Relaxed structures from a DFT study of Si on Ga's site next to a vacancy of Ga in InGaZnO4 (P2/m)

They can include metastable forms and reference structures, such as a clean host or a free molecule. Learned potentials proposed many of the starting structures, and made any amorphous part.

A periodic cell (Ga22In24O96SiZn24, charge -2), relaxed in HSE06:
167
Lattice="-9.4983 3.2922 -8.6329 -2.0037 -9.8765 8.6329 -7.7547 6.5843 8.6329" pbc="T T T"
O -11.39 4.977 -5.446
O -8.606 3.293 -5.305
In -10.519 0.022 -4.336
In -7.629 1.644 -4.306
In -10.487 3.245 -4.236
O -6.66 0.005 -3.303
O -12.419 3.37 -3.27
O -9.575 -1.643 -3.174
O -9.482 1.625 -3.118
Ga -3.808 1.696 -1.449
Zn -12.441 -0.004 -1.318
Zn -6.66 0.021 -1.307
Zn -12.429 3.301 -1.295
Zn -6.683 3.29 -1.327
Zn -12.439 6.586 -1.306
Ga -9.555 -1.642 -1.237
Ga -9.533 1.653 -1.2
Ga -9.538 4.926 -1.216
Ga -15.321 8.245 -1.241
O -10.453 3.292 -1.056
O -10.504 -3.281 -0.989
O -10.462 0.005 -0.986
O -4.707 0.155 -1.017
O -7.709 -1.629 -0.927
O -13.453 1.647 -0.906
O -7.692 1.658 -0.882
O -13.452 4.946 -0.918
O -4.012 -1.655 0.734
O -9.539 -4.941 0.933
O -9.53 -1.661 0.949
O -15.281 4.94 0.907
O -9.521 4.93 0.925
O -15.33 8.25 0.925
O -6.791 -3.308 1.018
O -0.981 0.548 0.955
O -9.538 1.679 0.957
O -12.679 -3.376 1.143
O -12.546 -0.006 1.072
O -6.767 0.016 1.066
O -3.494 1.71 1.137
O -12.51 3.293 1.052
O -6.76 3.296 1.069
O -12.525 6.587 1.059
Ga -7.704 -4.932 1.222
Ga -7.662 -1.643 1.226
Ga -13.455 1.657 1.243
Ga -13.451 4.937 1.236
Zn -10.639 -6.573 1.335
Zn -10.572 -3.317 1.302
Zn -4.757 -3.282 1.306
Ga -13.488 -1.635 1.251
Zn -10.543 0.005 1.315
Zn -4.684 0.007 1.292
Ga -7.681 1.647 1.263
Zn -16.352 6.594 1.341
Zn -10.541 3.315 1.452
O -7.708 -4.916 3.178
O -13.454 -1.653 3.195
O -7.678 -1.659 3.177
O -7.699 1.649 3.202
O -13.473 1.659 3.181
O -13.49 4.923 3.17
O -7.699 4.928 3.249
O -13.494 8.227 3.151
O -10.625 -3.289 3.297
O -4.854 -3.289 3.303
O -10.59 0.006 3.299
O -4.824 0.028 3.29
O -16.366 3.304 3.292
O -4.852 3.29 3.32
O -16.35 6.583 3.33
O -1.917 -1.616 3.399
O -10.595 3.339 3.42
O -10.584 6.532 3.383
In -6.77 -6.567 4.217
In -9.632 -4.941 4.309
In -3.873 -4.929 4.269
In -6.732 -3.285 4.322
In -15.391 -1.636 4.31
In -9.611 -1.645 4.28
In -3.821 -1.635 4.278
In -12.509 0.005 4.276
In -6.731 0 4.281
In -15.4 1.657 4.317
In -15.401 4.947 4.329
In -12.542 6.571 4.257
In -12.482 -3.267 4.394
In -9.624 1.648 4.372
In -3.903 1.657 4.353
In -12.53 3.299 4.36
In -6.766 3.299 4.361
In -9.683 4.943 4.699
O -5.89 -8.196 5.304
O -8.632 -6.577 5.314
O -2.889 -6.547 5.264
O -14.401 -3.28 5.324
O -8.649 -3.295 5.302
O -14.407 0.001 5.307
O -8.625 -0.041 5.296
O -14.456 3.291 5.32
O -5.804 -4.959 5.446
O -11.554 -4.942 5.444
O -2.934 -3.339 5.36
O -11.538 -1.629 5.439
O -5.771 -1.639 5.428
O -11.597 1.601 5.395
O -5.8 1.63 5.443
O -17.321 1.676 5.447
O -8.616 3.224 5.387
O -11.745 4.974 5.471
Zn -2.957 -6.573 7.228
O -9.747 4.977 7.207
Zn -8.696 -3.314 7.298
Zn -14.462 0 7.293
Zn -8.699 -0.02 7.293
Zn -14.442 3.286 7.324
O -4.027 -8.141 7.382
Ga -5.8 -4.938 7.384
Ga -11.557 -1.666 7.397
Ga -5.794 -1.635 7.371
Ga -17.341 1.639 7.395
Ga -11.582 1.608 7.353
Ga -5.809 1.662 7.403
O -12.49 3.217 7.479
Zn -8.739 3.312 7.499
O -6.666 3.308 7.511
Ga -11.576 4.947 7.506
Zn -8.781 6.638 7.476
O -12.464 -3.31 7.55
O -6.706 -3.288 7.568
O -18.241 0.002 7.589
O -12.495 -0.041 7.596
O -6.711 -0.002 7.58
O -9.769 1.564 7.565
O -6.703 -6.59 7.653
O -9.702 -4.953 7.675
O -9.717 -1.681 7.693
O -15.468 -1.645 7.722
O -15.491 1.636 7.685
O -3.958 -4.952 7.768
O -8.656 3.058 9.481
O -5.822 -4.911 9.581
O -11.558 -1.688 9.557
O -5.801 -1.635 9.556
O -11.533 1.623 9.551
O -8.802 -3.319 9.679
O -14.554 0.003 9.689
O -8.808 -0.047 9.653
Ga -15.485 -1.643 9.846
Ga -9.713 -1.669 9.872
Zn -12.558 -0.008 9.923
Zn -6.835 0.027 9.93
Ga -9.685 1.64 9.862
Zn -6.77 -6.6 9.956
Ga -9.696 -4.957 9.974
Zn -6.832 -3.264 9.961
Si -3.901 -8.14 10.144
Zn -12.55 -3.324 10.051
O -9.708 -1.646 11.806
O -9.699 1.654 11.81
O -6.867 -3.273 11.944
O -12.599 -0.002 11.912
In -8.761 0.012 12.909
In -8.774 -3.287 12.959
In -11.631 -1.65 12.968
O -10.61 -3.217 13.98
O -7.778 -4.91 14.071

A periodic cell (Ga22In24O96SiZn24, charge -2), relaxed in DD-r2SCAN (24.7% exact exchange):
167
Lattice="-9.4467 3.2725 -8.5453 -1.9887 -9.8174 8.5453 -7.7065 6.545 8.5453" pbc="T T T"
O -11.33 4.949 -5.395
O -8.557 3.274 -5.259
In -10.46 0.023 -4.309
In -7.587 1.635 -4.265
In -10.429 3.227 -4.2
O -6.624 0.007 -3.267
O -12.348 3.345 -3.24
O -9.523 -1.632 -3.144
O -9.433 1.614 -3.092
Ga -3.787 1.686 -1.421
Zn -12.366 -0.002 -1.305
Zn -6.622 0.019 -1.288
Zn -12.355 3.28 -1.279
Zn -6.644 3.27 -1.307
Zn -12.365 6.547 -1.287
Ga -9.502 -1.631 -1.225
Ga -9.482 1.642 -1.188
Ga -9.486 4.896 -1.2
Ga -15.231 8.197 -1.228
O -10.442 -3.261 -0.978
O -10.402 0.004 -0.975
O -4.682 0.154 -1
O -10.393 3.271 -1.046
O -7.668 -1.619 -0.921
O -13.375 1.636 -0.899
O -7.652 1.648 -0.878
O -13.375 4.915 -0.913
O -3.98 -1.644 0.735
O -9.484 -4.912 0.923
O -9.474 -1.651 0.94
O -0.974 0.542 0.935
O -9.483 1.67 0.947
O -15.189 4.912 0.897
O -9.469 4.902 0.912
O -15.234 8.201 0.913
O -6.752 -3.287 1.001
O -6.729 0.016 1.049
O -12.436 3.274 1.037
O -12.449 6.548 1.045
O -12.605 -3.357 1.117
O -12.473 -0.005 1.059
O -3.474 1.702 1.107
O -6.724 3.277 1.053
Ga -7.659 -4.902 1.202
Ga -13.405 -1.624 1.229
Ga -7.617 -1.633 1.208
Ga -13.373 1.648 1.223
Ga -7.638 1.637 1.243
Ga -13.37 4.907 1.216
Zn -10.577 -6.54 1.308
Zn -10.517 -3.297 1.278
Zn -4.733 -3.264 1.282
Zn -10.483 0.005 1.292
Zn -4.662 0.014 1.266
Zn -16.253 6.558 1.315
Zn -10.481 3.296 1.43
O -7.662 -4.884 3.142
O -7.632 -1.65 3.141
O -13.392 1.651 3.145
O -13.41 4.893 3.134
O -13.414 8.179 3.115
O -13.372 -1.647 3.157
O -4.798 0.033 3.248
O -7.654 1.639 3.165
O -7.66 4.898 3.21
O -10.566 -3.269 3.258
O -4.83 -3.272 3.264
O -1.903 -1.602 3.345
O -10.527 0.008 3.262
O -16.268 3.284 3.252
O -4.822 3.269 3.276
O -16.25 6.544 3.288
O -10.531 3.324 3.385
O -10.518 6.493 3.351
In -6.73 -6.527 4.173
In -3.849 -4.899 4.222
In -9.555 -1.635 4.234
In -3.798 -1.624 4.217
In -12.434 0.006 4.231
In -6.691 0 4.236
In -12.467 6.533 4.213
In -9.576 -4.911 4.261
In -6.693 -3.265 4.28
In -15.3 -1.627 4.26
In -15.309 1.647 4.27
In -9.566 1.638 4.329
In -3.878 1.647 4.306
In -12.456 3.28 4.317
In -6.724 3.28 4.312
In -15.309 4.918 4.284
In -12.408 -3.248 4.352
In -9.623 4.915 4.656
O -2.868 -6.502 5.214
O -8.573 -0.042 5.246
O -5.859 -8.146 5.256
O -8.582 -6.536 5.262
O -14.317 -3.26 5.271
O -8.599 -3.275 5.251
O -2.913 -3.313 5.299
O -14.321 0.001 5.252
O -11.528 1.593 5.345
O -8.56 3.202 5.336
O -14.372 3.271 5.269
O -11.484 -4.913 5.389
O -5.769 -4.93 5.393
O -11.469 -1.617 5.385
O -5.734 -1.628 5.373
O -5.764 1.62 5.387
O -17.219 1.667 5.391
O -11.681 4.947 5.421
O -9.69 4.948 7.126
Zn -2.934 -6.532 7.165
Zn -8.641 -3.293 7.232
Zn -14.373 0.002 7.223
Zn -8.642 -0.02 7.227
O -3.999 -8.092 7.294
Ga -5.765 -4.908 7.315
Ga -11.49 -1.655 7.325
Ga -5.758 -1.624 7.299
Ga -17.239 1.629 7.322
Ga -11.514 1.6 7.287
Ga -5.773 1.653 7.33
Zn -14.356 3.268 7.256
O -12.415 3.2 7.409
Zn -8.681 3.295 7.418
O -6.622 3.289 7.437
Ga -11.506 4.918 7.43
Zn -8.722 6.597 7.398
O -12.389 -3.29 7.471
O -6.664 -3.267 7.494
O -18.13 0.001 7.512
O -12.42 -0.041 7.519
O -6.668 -0.001 7.504
O -9.709 1.557 7.492
O -6.662 -6.55 7.58
O -9.645 -4.923 7.601
O -9.66 -1.671 7.613
O -15.375 -1.634 7.638
O -15.4 1.627 7.605
O -3.932 -4.918 7.685
O -8.603 3.046 9.387
O -5.782 -4.881 9.482
O -11.488 -1.679 9.458
O -5.761 -1.623 9.457
O -8.754 -0.044 9.549
O -11.465 1.61 9.451
O -8.749 -3.298 9.577
O -14.466 0.005 9.586
Ga -15.387 -1.633 9.739
Ga -9.627 1.633 9.748
Zn -6.732 -6.562 9.841
Zn -6.79 -3.242 9.846
Ga -9.653 -1.657 9.765
Zn -12.485 -0.011 9.816
Zn -6.793 0.03 9.819
Ga -9.639 -4.926 9.859
Zn -12.474 -3.304 9.945
Si -3.876 -8.093 10.03
O -9.649 -1.634 11.682
O -9.64 1.642 11.681
O -6.822 -3.253 11.814
O -12.521 -0.005 11.789
In -8.717 -3.266 12.821
In -11.56 -1.638 12.849
In -8.705 0.013 12.774
O -10.536 -3.196 13.843
O -7.726 -4.881 13.926

A periodic cell (Ga22In24O96SiZn24, charge -2), relaxed in r2SCAN:
167
Lattice="-9.5138 3.2959 -8.5977 -2.0024 -9.8877 8.5977 -7.7605 6.5918 8.5977" pbc="T T T"
O -11.409 4.981 -5.429
O -8.62 3.296 -5.3
In -10.535 0.025 -4.334
In -7.641 1.647 -4.289
In -10.503 3.248 -4.224
O -6.67 0.007 -3.279
O -12.437 3.369 -3.253
O -9.59 -1.643 -3.16
O -9.5 1.623 -3.107
Ga -3.813 1.699 -1.423
Zn -12.455 -0.003 -1.312
Zn -6.666 0.02 -1.292
Zn -12.443 3.304 -1.283
Zn -6.692 3.294 -1.312
Zn -12.453 6.594 -1.291
Ga -9.571 -1.643 -1.228
Ga -9.55 1.655 -1.191
Ga -9.555 4.931 -1.204
Ga -15.341 8.255 -1.232
O -10.523 -3.285 -0.976
O -10.482 0.005 -0.975
O -4.716 0.157 -0.992
O -10.472 3.295 -1.049
O -7.718 -1.63 -0.926
O -13.466 1.648 -0.903
O -7.702 1.659 -0.881
O -13.467 4.951 -0.915
O -3.993 -1.657 0.745
O -9.555 -4.948 0.927
O -9.544 -1.663 0.941
O -0.984 0.539 0.937
O -15.302 4.949 0.901
O -9.541 4.938 0.917
O -15.348 8.258 0.917
O -6.793 -3.31 1.001
O -9.553 1.683 0.95
O -12.519 3.297 1.037
O -12.532 6.596 1.047
O -12.691 -3.386 1.119
O -12.556 -0.006 1.061
O -6.77 0.014 1.051
O -3.494 1.713 1.106
O -6.764 3.299 1.055
Ga -7.713 -4.936 1.205
Ga -13.498 -1.638 1.234
Ga -7.67 -1.645 1.212
Ga -7.689 1.648 1.246
Ga -13.466 1.659 1.227
Ga -13.465 4.943 1.22
Zn -10.655 -6.587 1.312
Zn -10.591 -3.32 1.282
Zn -4.764 -3.284 1.287
Zn -10.557 0.005 1.296
Zn -4.692 0.012 1.268
Zn -16.373 6.604 1.321
Zn -10.556 3.32 1.436
O -13.51 8.238 3.132
O -7.717 -4.917 3.157
O -13.466 -1.66 3.174
O -7.687 -1.662 3.158
O -13.487 1.663 3.163
O -7.709 1.651 3.181
O -13.505 4.927 3.151
O -7.721 4.932 3.227
O -10.642 -3.291 3.27
O -4.864 -3.293 3.276
O -10.6 0.008 3.273
O -4.83 0.034 3.257
O -16.381 3.308 3.266
O -4.855 3.293 3.288
O -16.365 6.591 3.302
O -1.916 -1.613 3.351
O -10.604 3.349 3.4
O -10.59 6.539 3.368
In -6.778 -6.573 4.199
In -3.876 -4.934 4.245
In -3.823 -1.635 4.243
In -12.556 6.58 4.237
In -9.644 -4.946 4.284
In -6.74 -3.289 4.309
In -15.407 -1.638 4.286
In -9.622 -1.647 4.261
In -12.521 0.006 4.256
In -6.737 0 4.261
In -15.417 1.659 4.299
In -3.904 1.659 4.331
In -12.544 3.303 4.344
In -6.772 3.303 4.337
In -15.418 4.953 4.312
In -12.496 -3.271 4.38
In -9.634 1.65 4.352
In -9.688 4.95 4.682
O -5.905 -8.206 5.292
O -8.643 -6.581 5.302
O -2.886 -6.546 5.25
O -14.419 -3.283 5.31
O -8.662 -3.3 5.291
O -2.934 -3.336 5.336
O -14.422 0 5.292
O -8.633 -0.041 5.285
O -14.472 3.295 5.309
O -5.809 -4.967 5.429
O -11.562 -4.949 5.426
O -11.548 -1.627 5.421
O -5.773 -1.639 5.408
O -11.606 1.604 5.382
O -5.804 1.632 5.422
O -17.341 1.679 5.427
O -8.62 3.22 5.379
O -11.765 4.983 5.46
Zn -2.955 -6.579 7.21
O -9.753 4.985 7.169
O -4.023 -8.151 7.327
Zn -8.703 -3.318 7.28
Ga -5.799 -1.635 7.348
Zn -14.475 0.001 7.271
Zn -8.704 -0.02 7.274
Ga -11.596 1.61 7.338
Zn -14.456 3.291 7.305
Ga -5.806 -4.942 7.364
Ga -11.572 -1.667 7.375
Ga -17.363 1.639 7.371
Ga -5.814 1.666 7.377
Zn -8.786 6.644 7.444
O -12.481 -3.314 7.519
O -6.717 -3.289 7.543
O -12.505 3.222 7.46
Zn -8.742 3.321 7.463
O -6.675 3.313 7.484
Ga -11.585 4.953 7.476
O -6.713 -6.598 7.635
O -18.265 0 7.566
O -12.513 -0.042 7.572
O -6.72 0.001 7.554
O -9.775 1.568 7.55
O -9.71 -4.959 7.658
O -3.955 -4.956 7.734
O -9.725 -1.682 7.663
O -15.482 -1.647 7.687
O -15.507 1.638 7.653
O -8.669 3.085 9.443
O -5.824 -4.916 9.536
O -11.572 -1.691 9.514
O -5.804 -1.634 9.511
O -11.55 1.623 9.509
O -8.804 -3.321 9.632
O -14.564 0.005 9.641
O -8.808 -0.043 9.603
Ga -9.719 -1.668 9.821
Ga -15.497 -1.644 9.797
Ga -9.692 1.648 9.798
Zn -6.776 -6.612 9.897
Ga -9.705 -4.963 9.912
Zn -6.836 -3.265 9.902
Zn -12.573 -0.011 9.875
Zn -6.839 0.029 9.877
Zn -12.562 -3.326 10.006
Si -3.9 -8.153 10.09
O -9.706 1.657 11.746
O -9.719 -1.645 11.751
O -6.868 -3.276 11.88
O -12.609 -0.006 11.856
In -8.766 0.014 12.849
In -8.778 -3.289 12.894
In -11.642 -1.649 12.934
O -10.606 -3.218 13.936
O -7.781 -4.915 14.013
